Relaxed crystal structures

Er2Cu9Ti12O36 (P-3), relaxed in r2SCAN+U:
{"group": "P-3", "cell": {"a": 10.424, "c": 6.398}, "sites": [["Er", "2d", "1/3", "2/3", 0.3272], ["Cu", "3e", 0.5, 0, 0], ["Cu", "6g", 0.1683, 0.337, 0.6593], ["Ti", "1b", 0, 0, 0.5], ["Ti", "2d", "1/3", "2/3", 0.8389], ["Ti", "3f", 0.5, 0, 0.5], ["Ti", "6g", 0.1585, 0.32, 0.1622], ["O", "6g", 0.0175, 0.166, 0.332], ["O", "6g", 0.0444, 0.271, 0.9106], ["O", "6g", 0.0755, 0.4496, 0.2512], ["O", "6g", 0.1189, 0.7063, 0.4106], ["O", "6g", 0.1766, 0.5279, 0.6455], ["O", "6g", 0.1937, 0.684, 0.0171]]}

Y2CuGe4O12 (P-1), relaxed in r2SCAN+U:
{"group": "P-1", "cell": {"a": 4.921, "b": 7.202, "c": 7.935, "alpha": 66.35, "beta": 87.09, "gamma": 77.44}, "sites": [["Y", "2i", 0.046, 0.7692, 0.4526], ["Cu", "1a", 0, 0, 0], ["Ge", "2i", 0.4203, 0.382, 0.7951], ["Ge", "2i", 0.4598, 0.1668, 0.2218], ["O", "2i", 0.2176, 0.4234, 0.6066], ["O", "2i", 0.2274, 0.0656, 0.3881], ["O", "2i", 0.2532, 0.7739, 0.1924], ["O", "2i", 0.2482, 0.0069, 0.7975], ["O", "2i", 0.2651, 0.3012, 0.0098], ["O", "2i", 0.4158, 0.6542, 0.7163]]}

Cu2CoSiO5 (C2/c), relaxed in r2SCAN+U:
{"group": "C2/c", "cell": {"a": 7.055, "b": 8.2, "c": 7.334, "beta": 114.65}, "sites": [["Cu", "8f", 0.1008, 0.305, 0.1367], ["Co", "4a", 0, 0, 0], ["Si", "4e", 0, 0.6685, 0.25], ["O", "4e", 0, 0.1379, 0.25], ["O", "8f", 0.1159, 0.2125, 0.6474], ["O", "8f", 0.1673, 0.4347, 0.9372]]}
